Relaxed structures: BaSi2

In BaSi2, every Ba atom was replaced by Sr or La. Each began in the structure of BaSi2, and the atoms and the lattice relaxed within its symmetry.

BaSi2 (P63mc), relaxed in r2SCAN (our DFT code):
{"group": "P6_3mc", "cell": {"a": 4.029, "c": 11.379}, "sites": [["Ba", "2b", "1/3", "2/3", 0.9965], ["Si", "2a", 0, 0, 0.2256], ["Si", "2b", "1/3", "2/3", 0.2982]]}

BaSi2 (P63mc), relaxed in PBEsol (our DFT code):
{"group": "P6_3mc", "cell": {"a": 3.996, "c": 11.165}, "sites": [["Ba", "2b", "1/3", "2/3", 0.996], ["Si", "2a", 0, 0, 0.2255], ["Si", "2b", "1/3", "2/3", 0.2988]]}

BaSi2 (P63mc), relaxed in SOGGA (VASP):
{"group": "P6_3mc", "cell": {"a": 3.98, "c": 11.101}, "sites": [["Ba", "2b", "1/3", "2/3", 0.9958], ["Si", "2a", 0, 0, 0.2259], ["Si", "2b", "1/3", "2/3", 0.2986]]}

BaSi2 (P63mc), relaxed in optB88-vdW (VASP):
{"group": "P6_3mc", "cell": {"a": 4.04, "c": 11.348}, "sites": [["Ba", "2b", "1/3", "2/3", 0.997], ["Si", "2a", 0, 0, 0.2236], ["Si", "2b", "1/3", "2/3", 0.2996]]}

SrSi2 (P63mc), relaxed in PBEsol (our DFT code):
{"group": "P6_3mc", "cell": {"a": 3.927, "c": 10.622}, "sites": [["Si", "2a", 0, 0, 0.2197], ["Si", "2b", "1/3", "2/3", 0.3019], ["Sr", "2b", "1/3", "2/3", 0.9988]]}

SrSi2 (P63mc), relaxed in SOGGA (VASP):
{"group": "P6_3mc", "cell": {"a": 3.917, "c": 10.591}, "sites": [["Si", "2a", 0, 0, 0.2201], ["Si", "2b", "1/3", "2/3", 0.3016], ["Sr", "2b", "1/3", "2/3", 0.9986]]}

SrSi2 (P63mc), relaxed in optB88-vdW (VASP):
{"group": "P6_3mc", "cell": {"a": 3.958, "c": 10.779}, "sites": [["Si", "2a", 0, 0, 0.2183], ["Si", "2b", "1/3", "2/3", 0.3024], ["Sr", "2b", "1/3", "2/3", 0.9996]]}

LaSi2 (P63mc), relaxed in r2SCAN (our DFT code):
{"group": "P6_3mc", "cell": {"a": 3.991, "c": 10.098}, "sites": [["La", "2b", "1/3", "2/3", 0.0003], ["Si", "2a", 0, 0, 0.2249], ["Si", "2b", "1/3", "2/3", 0.2951]]}

LaSi2 (P63mc), relaxed in PBEsol (our DFT code):
{"group": "P6_3mc", "cell": {"a": 3.947, "c": 9.998}, "sites": [["La", "2b", "1/3", "2/3", 0.0002], ["Si", "2a", 0, 0, 0.223], ["Si", "2b", "1/3", "2/3", 0.2971]]}

LaSi2 (P63mc), relaxed in SOGGA (VASP):
{"group": "P6_3mc", "cell": {"a": 3.934, "c": 9.951}, "sites": [["La", "2b", "1/3", "2/3", 0.9999], ["Si", "2a", 0, 0, 0.223], ["Si", "2b", "1/3", "2/3", 0.2974]]}

LaSi2 (P63mc), relaxed in optB88-vdW (VASP):
{"group": "P6_3mc", "cell": {"a": 3.971, "c": 10.226}, "sites": [["La", "2b", "1/3", "2/3", 0.0021], ["Si", "2a", 0, 0, 0.2212], ["Si", "2b", "1/3", "2/3", 0.297]]}

SrSi2 (P63mc), held on the lattice of BaSi2, relaxed in r2SCAN (our DFT code):
{"group": "P6_3mc", "cell": {"a": 4.029, "c": 11.379}, "sites": [["Si", "2a", 0, 0, 0.2207], ["Si", "2b", "1/3", "2/3", 0.2997], ["Sr", "2b", "1/3", "2/3", 0]]}

SrSi2 (P63mc), held on the lattice of BaSi2, relaxed in PBEsol (our DFT code):
{"group": "P6_3mc", "cell": {"a": 3.996, "c": 11.165}, "sites": [["Si", "2a", 0, 0, 0.2204], ["Si", "2b", "1/3", "2/3", 0.3004], ["Sr", "2b", "1/3", "2/3", 0.9995]]}

SrSi2 (P63mc), held on the lattice of BaSi2, relaxed in SOGGA (VASP):
{"group": "P6_3mc", "cell": {"a": 3.98, "c": 11.101}, "sites": [["Si", "2a", 0, 0, 0.2208], ["Si", "2b", "1/3", "2/3", 0.3002], ["Sr", "2b", "1/3", "2/3", 0.9993]]}

SrSi2 (P63mc), held on the lattice of BaSi2, relaxed in optB88-vdW (VASP):
{"group": "P6_3mc", "cell": {"a": 4.04, "c": 11.348}, "sites": [["Si", "2a", 0, 0, 0.2189], ["Si", "2b", "1/3", "2/3", 0.3011], ["Sr", "2b", "1/3", "2/3", 0.0003]]}
